Relaxed structures from a DFT study of a Ge vacancy near the interface of pseudomorphic Si0.5Ge0.5 on Si(001)

They can include metastable forms and reference structures, such as a clean host or a free molecule. Learned potentials proposed many of the starting structures, and made any amorphous part.

A periodic cell (Ge59Si180, charge -2), relaxed in HSE06:
239
Lattice="12.174 0 0 0 12.174 0 0 0 33.1968" pbc="T T T"
Ge 7.91 0.592 0.698
Si 11.592 1.813 0.68
Si 3.044 3.015 0.738
Si 6.671 4.261 0.676
Ge 10.344 5.468 0.671
Ge 1.833 6.664 0.719
Si 5.464 7.963 0.691
Ge 9.116 9.159 0.707
Ge 0.631 10.304 0.706
Si 4.27 11.567 0.733
Ge 0.028 0.012 2.123
Si 3.652 1.198 2.123
Ge 7.247 2.446 2.122
Ge 10.996 3.621 2.108
Si 2.413 4.807 2.12
Ge 6.073 6.104 2.061
Ge 9.788 7.312 2.14
Si 1.234 8.487 2.136
Si 4.897 9.756 2.107
Si 8.481 10.955 2.138
Si 1.869 0.597 3.534
Si 5.443 1.772 3.537
Ge 9.128 3.03 3.538
Si 0.629 4.242 3.533
Ge 4.23 5.46 3.514
Ge 7.901 6.716 3.54
Si 11.644 7.864 3.532
Ge 3.066 9.132 3.528
Si 6.687 10.348 3.527
Ge 10.323 11.538 3.526
Si 0.03 6.048 4.903
Si 3.658 7.286 4.928
Si 7.293 8.548 4.917
Ge 11.002 9.679 4.931
Si 2.471 10.983 4.93
Si 6.078 12.148 4.923
Ge 9.729 1.195 5.009
Ge 1.226 2.41 4.963
Ge 4.861 3.601 4.963
Ge 8.501 4.861 4.987
Si 7.853 0.593 6.345
Ge 1.85 6.634 6.337
Ge 5.492 7.876 6.323
Si 4.27 11.56 6.313
Si 11.581 1.793 6.401
Si 3.04 3.03 6.392
Si 6.688 4.2 6.375
Ge 10.406 5.454 6.372
Ge 9.132 9.057 6.353
Ge 0.655 10.39 6.371
Si 7.269 2.392 7.73
Ge 8.556 10.963 7.743
Si 0.015 0.016 7.815
Ge 3.659 1.184 7.774
Si 11.004 3.602 7.756
Si 2.467 4.822 7.776
Ge 6.109 6.025 7.799
Si 9.739 7.246 7.801
Ge 1.206 8.484 7.784
Ge 4.848 9.732 7.752
Ge 9.131 2.993 9.099
Si 1.822 0.592 9.201
Si 5.497 1.841 9.161
Ge 0.642 4.2 9.201
Si 4.254 5.418 9.175
Si 7.962 6.643 9.186
Ge 11.544 7.843 9.25
Ge 6.713 10.339 9.182
Si 10.386 11.518 9.166
Ge 3.034 9.078 9.25
Si 4.845 3.617 10.541
Ge 6.11 0.04 10.601
Ge 9.747 1.16 10.565
Si 1.276 2.381 10.627
Ge 8.589 4.824 10.606
Ge 7.332 8.464 10.598
Si 10.926 9.722 10.583
Si 2.4 10.955 10.567
Si 0.06 6.011 10.655
Ge 3.63 7.167 10.682
Si 7.944 0.6 12.026
Ge 11.581 1.803 12.01
Si 3.079 3.06 11.983
Ge 6.673 4.204 11.965
Si 5.496 7.86 11.991
Si 9.152 9.135 12
Ge 0.595 10.306 11.982
Ge 4.21 11.589 11.974
Ge 10.471 5.339 12.107
Si 1.825 6.448 12.139
Si 3.621 1.256 13.35
Si 7.329 2.411 13.389
Ge 6.07 6.066 13.429
Ge 9.745 7.274 13.399
Ge 1.229 8.401 13.371
Ge 4.884 9.715 13.352
Si 8.582 10.956 13.371
Si 0.011 12.138 13.39
Si 2.337 4.605 13.623
Ge 11.219 3.551 13.7
Si 9.12 3.036 14.749
Ge 1.71 0.955 14.752
Ge 5.452 1.868 14.771
Si 4.199 5.477 14.781
Si 7.927 6.643 14.803
Ge 3.027 9.166 14.809
Ge 6.734 10.39 14.773
Si 10.39 11.513 14.762
Ge 11.617 7.739 14.872
Si 0.994 3.29 15.602
Ge 2.375 11.143 16.139
Si 6.073 0.038 16.181
Ge 9.746 1.211 16.159
Si 4.85 3.725 16.187
Si 8.539 4.837 16.168
Ge 0.128 5.722 16.224
Si 3.624 7.295 16.191
Ge 7.317 8.494 16.186
Si 10.98 9.696 16.172
Si 11.67 2.066 17.332
Si 2.871 3.191 17.339
Si 7.887 0.625 17.546
Si 6.693 4.294 17.524
Si 5.434 7.927 17.55
Si 0.57 10.432 17.54
Si 4.245 11.644 17.539
Si 10.328 5.481 17.569
Si 1.818 6.741 17.589
Si 9.158 9.16 17.558
Si 12.163 0.178 18.774
Si 3.563 1.36 18.778
Si 7.284 2.468 18.892
Si 10.919 3.658 18.903
Si 2.452 4.911 18.905
Si 6.08 6.112 18.906
Si 9.739 7.328 18.903
Si 1.205 8.599 18.892
Si 4.842 9.789 18.882
Si 8.511 10.988 18.9
Si 1.804 0.677 20.197
Si 5.409 1.89 20.195
Si 0.593 4.301 20.234
Si 6.676 10.379 20.248
Si 10.363 11.663 20.193
Si 9.105 3.065 20.269
Si 4.26 5.505 20.275
Si 7.905 6.736 20.259
Si 11.564 7.957 20.253
Si 3.028 9.184 20.258
Si 6.043 0.055 21.571
Si 9.717 1.248 21.62
Si 1.202 2.478 21.598
Si 4.864 3.683 21.626
Si 8.51 4.903 21.617
Si 12.171 6.122 21.609
Si 3.643 7.346 21.612
Si 7.287 8.56 21.617
Si 10.952 9.814 21.571
Si 2.415 11.027 21.586
Si 7.878 0.639 22.956
Si 11.554 1.862 22.968
Si 3.027 3.075 22.971
Si 6.69 4.29 22.983
Si 10.342 5.514 22.97
Si 1.819 6.731 22.973
Si 5.465 7.948 22.98
Si 9.129 9.184 22.951
Si 0.597 10.396 22.955
Si 4.241 11.61 22.959
Si 12.16 0.036 24.332
Si 3.64 1.252 24.334
Si 7.298 2.46 24.337
Si 10.949 3.686 24.334
Si 2.426 4.901 24.335
Si 6.075 6.117 24.339
Si 9.733 7.348 24.32
Si 1.204 8.564 24.322
Si 4.852 9.779 24.327
Si 8.498 10.991 24.326
Si 1.816 0.637 25.695
Si 5.47 1.85 25.696
Si 9.127 3.065 25.698
Si 0.601 4.291 25.698
Si 4.252 5.5 25.7
Si 7.911 6.725 25.69
Si 11.557 7.946 25.691
Si 3.03 9.161 25.69
Si 6.681 10.371 25.693
Si 10.33 11.594 25.69
Si 6.078 0.021 27.058
Si 9.733 1.24 27.065
Si 1.212 2.463 27.06
Si 4.865 3.672 27.062
Si 8.517 4.892 27.057
Si 12.165 6.117 27.059
Si 3.639 7.329 27.053
Si 7.293 8.543 27.057
Si 10.942 9.767 27.058
Si 2.425 10.983 27.055
Si 7.904 0.623 28.423
Si 11.566 1.843 28.425
Si 3.041 3.061 28.424
Si 6.694 4.273 28.424
Si 10.343 5.494 28.423
Si 1.82 6.718 28.424
Si 5.468 7.922 28.415
Si 9.118 9.148 28.424
Si 0.603 10.37 28.417
Si 4.253 11.581 28.419
Si 0.008 0.017 29.788
Si 3.647 1.23 29.786
Si 7.296 2.442 29.793
Si 10.956 3.665 29.789
Si 2.435 4.888 29.786
Si 6.074 6.094 29.784
Si 9.724 7.316 29.785
Si 1.212 8.546 29.784
Si 4.863 9.747 29.773
Si 8.514 10.974 29.79
Si 9.13 3.042 31.149
Si 0.619 4.26 31.148
Si 7.895 6.7 31.149
Si 11.557 7.925 31.136
Si 3.047 9.139 31.147
Si 6.681 10.354 31.143
Si 10.354 11.579 31.141
Si 1.837 0.611 31.164
Si 5.464 1.833 31.159
Si 4.258 5.484 31.163
Si 9.767 1.224 32.515
Si 1.236 2.437 32.529
Si 4.843 3.649 32.535
Si 8.481 4.856 32.5
Si 0.004 6.094 32.48
Si 3.667 7.322 32.517
Si 7.276 8.526 32.507
Si 10.955 9.749 32.494
Si 2.475 10.96 32.526
Si 6.055 12.166 32.511

A periodic cell (Ge59Si180, charge -2, net moment 2 μB), relaxed in HSE06:
239
Lattice="12.174 0 0 0 12.174 0 0 0 33.1968" pbc="T T T"
Ge 7.907 0.6 0.694
Si 11.59 1.82 0.678
Si 3.042 3.023 0.736
Si 6.67 4.269 0.673
Ge 10.342 5.473 0.671
Ge 1.831 6.672 0.72
Si 5.462 7.97 0.69
Ge 9.114 9.166 0.705
Ge 0.627 10.313 0.704
Si 4.266 11.576 0.73
Ge 0.024 0.023 2.118
Si 3.65 1.209 2.118
Ge 7.246 2.457 2.114
Ge 10.995 3.63 2.106
Si 2.41 4.817 2.118
Ge 6.07 6.114 2.057
Ge 9.785 7.321 2.136
Si 1.227 8.499 2.131
Si 4.891 9.767 2.101
Si 8.477 10.966 2.132
Si 1.863 0.618 3.525
Si 5.44 1.794 3.525
Ge 9.124 3.045 3.532
Si 0.624 4.261 3.53
Ge 4.225 5.479 3.507
Ge 7.895 6.734 3.534
Si 11.636 7.882 3.528
Ge 3.056 9.154 3.518
Si 6.678 10.368 3.516
Ge 10.316 11.557 3.517
Si 6.075 0.001 4.907
Si 0.022 6.068 4.899
Si 3.645 7.31 4.912
Si 7.282 8.569 4.902
Ge 10.991 9.701 4.921
Si 2.465 11.009 4.918
Ge 9.722 1.212 5.003
Ge 1.221 2.431 4.957
Ge 4.857 3.622 4.953
Ge 8.494 4.878 4.977
Si 7.844 0.616 6.337
Ge 1.842 6.665 6.327
Ge 5.474 7.91 6.302
Ge 9.115 9.091 6.336
Si 4.264 11.604 6.29
Si 11.571 1.819 6.391
Si 3.034 3.059 6.381
Si 6.681 4.224 6.365
Ge 10.392 5.482 6.364
Ge 0.643 10.423 6.352
Si 7.26 2.416 7.719
Si 10.989 3.63 7.743
Ge 4.851 9.785 7.717
Ge 8.54 10.988 7.741
Si 0.003 0.044 7.803
Ge 3.652 1.218 7.765
Si 2.464 4.854 7.764
Ge 6.086 6.06 7.769
Si 9.716 7.284 7.779
Ge 1.199 8.525 7.76
Ge 9.118 3.021 9.089
Si 1.809 0.629 9.184
Si 5.492 1.865 9.154
Ge 0.63 4.241 9.176
Si 4.25 5.45 9.164
Si 7.923 6.696 9.152
Ge 11.52 7.907 9.21
Ge 3.036 9.157 9.199
Ge 6.694 10.373 9.183
Si 10.373 11.55 9.156
Si 4.848 3.643 10.534
Ge 8.526 4.872 10.548
Ge 6.091 0.07 10.61
Ge 9.724 1.185 10.56
Si 1.258 2.423 10.601
Si 0.034 6.077 10.588
Ge 3.657 7.264 10.604
Ge 7.313 8.499 10.603
Si 10.917 9.766 10.581
Si 2.395 11.003 10.555
Si 7.929 0.623 12.034
Ge 11.569 1.825 11.99
Si 3.075 3.061 11.951
Ge 6.67 4.217 11.978
Ge 10.396 5.449 11.994
Si 1.821 6.631 11.993
Si 5.482 7.884 12.004
Si 9.136 9.183 11.993
Ge 0.583 10.391 11.972
Ge 4.186 11.63 11.989
Si 0.039 0.034 13.425
Si 3.578 1.282 13.391
Si 7.337 2.424 13.418
Si 10.994 3.641 13.423
Si 2.4 4.819 13.366
Ge 6.037 6.065 13.447
Ge 9.709 7.322 13.389
Ge 1.217 8.49 13.359
Ge 4.873 9.745 13.364
Si 8.584 10.993 13.387
Ge 5.44 1.862 14.786
Si 9.161 3.051 14.767
Si 4.164 5.443 14.806
Si 7.908 6.649 14.805
Ge 11.576 7.862 14.842
Ge 3.026 9.172 14.83
Ge 6.737 10.4 14.782
Si 10.403 11.573 14.77
Ge 1.683 1.047 14.877
Ge 0.752 3.838 14.856
Si 6.108 0.045 16.204
Ge 9.916 1.273 16.209
Si 4.683 3.632 16.231
Si 8.497 4.829 16.168
Ge 0.049 5.887 16.169
Si 3.616 7.278 16.191
Ge 7.315 8.497 16.194
Si 10.978 9.766 16.185
Ge 2.391 11.154 16.162
Si 7.97 0.639 17.532
Si 11.929 1.949 17.497
Si 2.733 2.944 17.494
Si 6.615 4.24 17.502
Si 10.324 5.415 17.561
Si 1.826 6.661 17.584
Si 5.437 7.894 17.555
Si 9.172 9.142 17.562
Si 0.6 10.396 17.572
Si 4.28 11.615 17.57
Si 0 0.066 18.908
Si 3.63 1.271 18.906
Si 7.296 2.446 18.892
Si 10.982 3.598 18.907
Si 2.437 4.814 18.911
Si 6.076 6.068 18.9
Si 9.756 7.285 18.894
Si 1.212 8.529 18.891
Si 4.856 9.749 18.896
Si 8.531 10.974 18.904
Si 7.914 6.693 20.249
Si 1.836 0.599 20.28
Si 5.472 1.834 20.26
Si 9.131 3.042 20.255
Si 0.599 4.276 20.281
Si 4.253 5.461 20.267
Si 11.57 7.91 20.266
Si 3.035 9.134 20.264
Si 6.695 10.349 20.253
Si 10.356 11.587 20.264
Si 6.084 0.003 21.617
Si 9.725 1.222 21.631
Si 1.216 2.437 21.625
Si 4.878 3.652 21.636
Si 8.524 4.87 21.618
Si 0.002 6.095 21.642
Si 3.653 7.302 21.617
Si 7.305 8.521 21.615
Si 10.953 9.745 21.616
Si 2.435 10.953 21.639
Si 7.906 0.605 22.989
Si 11.561 1.831 22.985
Si 3.042 3.044 22.987
Si 6.702 4.266 22.99
Si 10.344 5.484 22.989
Si 1.831 6.703 22.991
Si 5.478 7.915 22.98
Si 9.13 9.13 22.981
Si 0.602 10.346 22.988
Si 4.265 11.564 22.988
Si 12.168 0.003 24.346
Si 3.652 1.219 24.346
Si 7.305 2.435 24.348
Si 10.954 3.656 24.348
Si 2.437 4.872 24.348
Si 6.087 6.091 24.348
Si 4.874 9.739 24.346
Si 8.52 10.954 24.348
Si 9.735 7.307 24.35
Si 1.215 8.525 24.352
Si 1.824 0.613 25.704
Si 5.478 1.828 25.707
Si 9.131 3.042 25.71
Si 0.607 4.267 25.707
Si 4.261 5.48 25.709
Si 7.912 6.697 25.713
Si 11.562 7.915 25.712
Si 3.044 9.135 25.706
Si 6.696 10.345 25.71
Si 10.345 11.565 25.71
Si 6.086 0.001 27.066
Si 9.739 1.217 27.074
Si 1.218 2.441 27.067
Si 4.871 3.652 27.07
Si 8.52 4.867 27.073
Si 12.171 6.09 27.074
Si 3.648 7.306 27.066
Si 7.303 8.521 27.074
Si 10.954 9.742 27.074
Si 2.435 10.962 27.064
Si 7.908 0.609 28.431
Si 11.569 1.829 28.43
Si 3.044 3.048 28.429
Si 6.695 4.256 28.436
Si 10.346 5.478 28.434
Si 1.825 6.702 28.433
Si 5.473 7.908 28.427
Si 9.126 9.133 28.436
Si 0.612 10.355 28.426
Si 4.259 11.569 28.427
Si 0.013 0.006 29.792
Si 3.65 1.22 29.79
Si 7.298 2.429 29.8
Si 10.96 3.651 29.795
Si 2.439 4.876 29.792
Si 6.078 6.082 29.791
Si 9.729 7.303 29.794
Si 1.218 8.534 29.791
Si 4.867 9.736 29.78
Si 8.518 10.963 29.797
Si 11.56 7.92 31.14
Si 6.682 10.35 31.147
Si 10.356 11.575 31.143
Si 1.837 0.608 31.166
Si 5.464 1.829 31.162
Si 9.131 3.038 31.152
Si 0.62 4.255 31.151
Si 4.259 5.481 31.167
Si 7.897 6.697 31.154
Si 3.049 9.136 31.152
Si 9.768 1.222 32.516
Si 1.237 2.436 32.53
Si 4.843 3.648 32.536
Si 8.483 4.855 32.501
Si 0.005 6.092 32.482
Si 3.668 7.321 32.519
Si 7.276 8.525 32.509
Si 10.955 9.749 32.494
Si 2.474 10.96 32.526
Si 6.054 12.165 32.512

A periodic cell (Ge59Si180, charge -1, net moment 1 μB), relaxed in HSE06:
239
Lattice="12.174 0 0 0 12.174 0 0 0 33.1968" pbc="T T T"
Ge 7.904 0.604 0.686
Si 11.588 1.825 0.672
Si 3.04 3.029 0.729
Si 6.667 4.274 0.667
Ge 10.339 5.477 0.664
Ge 1.827 6.676 0.714
Si 5.459 7.974 0.682
Ge 9.111 9.169 0.698
Ge 0.624 10.316 0.697
Si 4.263 11.58 0.722
Ge 6.068 6.119 2.05
Ge 0.023 0.027 2.11
Si 3.65 1.214 2.109
Ge 7.245 2.462 2.107
Ge 10.994 3.634 2.099
Si 2.408 4.822 2.111
Ge 9.782 7.324 2.129
Si 1.223 8.503 2.124
Si 4.888 9.771 2.091
Si 8.475 10.97 2.122
Si 1.863 0.623 3.514
Si 5.44 1.797 3.516
Ge 9.123 3.049 3.524
Si 0.623 4.265 3.523
Ge 4.224 5.483 3.5
Ge 7.893 6.738 3.527
Si 11.632 7.886 3.519
Ge 3.054 9.158 3.507
Si 6.677 10.371 3.504
Ge 10.314 11.562 3.507
Si 6.078 0.002 4.895
Ge 1.22 2.433 4.946
Ge 4.856 3.624 4.943
Si 0.022 6.074 4.89
Si 3.644 7.315 4.904
Si 7.279 8.576 4.894
Ge 10.987 9.707 4.91
Si 2.467 11.014 4.905
Ge 9.72 1.215 4.994
Ge 8.495 4.882 4.968
Si 7.843 0.617 6.327
Ge 1.842 6.669 6.317
Ge 5.473 7.916 6.294
Ge 9.11 9.103 6.329
Ge 0.643 10.43 6.333
Si 4.27 11.602 6.278
Si 11.571 1.822 6.379
Si 3.034 3.059 6.37
Si 6.682 4.225 6.352
Ge 10.392 5.49 6.355
Ge 3.656 1.213 7.748
Si 7.254 2.415 7.707
Si 10.989 3.634 7.728
Si 2.462 4.854 7.749
Ge 1.203 8.538 7.741
Ge 4.855 9.789 7.714
Ge 8.542 10.999 7.742
Si 0.002 0.044 7.788
Ge 6.091 6.061 7.752
Si 9.716 7.297 7.766
Si 5.485 1.869 9.147
Ge 9.114 3.021 9.068
Si 4.254 5.449 9.142
Si 7.927 6.698 9.137
Si 1.815 0.618 9.161
Ge 0.629 4.245 9.163
Ge 11.525 7.926 9.187
Ge 3.035 9.159 9.191
Ge 6.696 10.379 9.185
Si 10.379 11.564 9.155
Si 4.836 3.649 10.525
Ge 8.526 4.868 10.525
Ge 6.095 0.084 10.61
Ge 9.74 1.208 10.556
Si 1.264 2.407 10.566
Si 0.023 6.094 10.557
Ge 3.657 7.256 10.581
Ge 7.32 8.494 10.593
Si 10.918 9.774 10.576
Si 2.392 11.003 10.553
Si 3.038 3.108 11.936
Si 7.949 0.631 12.024
Ge 11.586 1.882 11.984
Ge 6.666 4.224 11.954
Ge 10.407 5.41 11.963
Si 1.825 6.598 11.963
Si 5.476 7.884 11.982
Si 9.146 9.164 11.989
Ge 0.584 10.382 11.983
Ge 4.181 11.644 11.987
Ge 1.207 8.441 13.339
Ge 4.866 9.745 13.344
Si 12.158 0.048 13.395
Si 3.622 1.347 13.36
Si 7.404 2.457 13.39
Si 2.192 4.766 13.38
Ge 5.993 6.058 13.423
Ge 9.708 7.271 13.362
Si 8.578 10.977 13.363
Ge 11.355 3.778 13.54
Si 9.265 3.088 14.712
Si 4.059 5.45 14.739
Ge 1.721 0.963 14.782
Ge 5.498 1.888 14.763
Si 7.891 6.625 14.781
Ge 11.625 7.642 14.828
Ge 3.008 9.168 14.797
Ge 6.732 10.387 14.765
Si 10.4 11.486 14.761
Ge 9.761 1.206 16.134
Si 8.536 4.818 16.146
Si 6.079 0.036 16.175
Si 1.055 2.933 16.216
Si 4.812 3.721 16.16
Ge 0.158 5.561 16.221
Si 3.604 7.28 16.174
Ge 7.311 8.478 16.172
Si 10.995 9.629 16.154
Ge 2.375 11.132 16.164
Si 7.901 0.616 17.535
Si 3.007 3.11 17.549
Si 6.675 4.275 17.502
Si 5.432 7.892 17.535
Si 9.165 9.119 17.544
Si 0.573 10.363 17.543
Si 4.267 11.608 17.547
Si 11.572 1.896 17.555
Si 10.327 5.409 17.566
Si 1.834 6.657 17.583
Si 12.162 0.031 18.889
Si 3.624 1.254 18.892
Si 7.278 2.449 18.885
Si 6.088 6.087 18.9
Si 9.762 7.287 18.892
Si 1.203 8.524 18.888
Si 4.848 9.744 18.88
Si 8.52 10.957 18.885
Si 10.895 3.634 18.977
Si 2.474 4.892 18.98
Si 6.686 10.344 20.24
Si 1.814 0.615 20.259
Si 5.457 1.846 20.255
Si 9.074 3.034 20.305
Si 0.596 4.268 20.276
Si 4.296 5.488 20.313
Si 7.92 6.7 20.25
Si 11.566 7.915 20.265
Si 3.032 9.134 20.252
Si 10.333 11.589 20.253
Si 6.073 0.003 21.602
Si 9.71 1.212 21.643
Si 1.205 2.438 21.628
Si 8.502 4.883 21.639
Si 12.172 6.094 21.635
Si 3.655 7.324 21.634
Si 7.301 8.527 21.613
Si 10.948 9.753 21.609
Si 2.425 10.961 21.616
Si 4.878 3.653 21.653
Si 7.888 0.601 22.991
Si 11.55 1.831 22.986
Si 3.034 3.047 22.988
Si 6.693 4.269 23.012
Si 10.339 5.487 22.988
Si 1.826 6.705 22.989
Si 5.481 7.927 22.989
Si 9.124 9.14 22.976
Si 0.597 10.356 22.978
Si 4.253 11.57 22.974
Si 12.163 0.006 24.345
Si 3.646 1.22 24.342
Si 10.948 3.659 24.348
Si 2.429 4.876 24.347
Si 9.731 7.315 24.344
Si 1.208 8.532 24.343
Si 4.866 9.751 24.345
Si 8.508 10.955 24.35
Si 7.301 2.434 24.355
Si 6.077 6.099 24.356
Si 1.818 0.616 25.702
Si 5.47 1.83 25.707
Si 9.128 3.044 25.712
Si 0.601 4.271 25.706
Si 4.252 5.485 25.711
Si 7.909 6.703 25.71
Si 11.557 7.923 25.706
Si 3.037 9.14 25.7
Si 6.686 10.351 25.713
Si 10.337 11.57 25.706
Si 6.08 0.006 27.068
Si 9.736 1.221 27.074
Si 1.214 2.445 27.064
Si 4.865 3.656 27.067
Si 8.516 4.872 27.069
Si 12.165 6.097 27.069
Si 3.64 7.313 27.064
Si 7.296 8.525 27.072
Si 10.947 9.747 27.07
Si 2.429 10.966 27.061
Si 7.904 0.614 28.429
Si 11.567 1.833 28.429
Si 3.039 3.052 28.427
Si 6.691 4.261 28.431
Si 10.341 5.483 28.43
Si 1.818 6.708 28.429
Si 5.467 7.911 28.423
Si 9.12 9.139 28.432
Si 0.606 10.36 28.422
Si 4.253 11.572 28.424
Si 0.009 0.01 29.789
Si 3.645 1.224 29.786
Si 7.295 2.434 29.796
Si 10.956 3.657 29.791
Si 2.434 4.881 29.787
Si 6.073 6.086 29.787
Si 9.724 7.308 29.788
Si 1.212 8.539 29.787
Si 4.862 9.74 29.776
Si 8.514 10.967 29.793
Si 9.128 3.043 31.147
Si 0.616 4.26 31.147
Si 7.893 6.701 31.148
Si 11.555 7.925 31.135
Si 3.044 9.14 31.147
Si 6.678 10.354 31.142
Si 10.352 11.58 31.138
Si 1.834 0.612 31.162
Si 5.46 1.834 31.157
Si 4.254 5.485 31.161
Si 9.765 1.228 32.51
Si 1.234 2.441 32.524
Si 4.84 3.653 32.53
Si 8.48 4.86 32.495
Si 0.001 6.097 32.477
Si 3.663 7.325 32.513
Si 7.272 8.529 32.502
Si 10.951 9.753 32.488
Si 2.471 10.964 32.52
Si 6.051 12.17 32.505
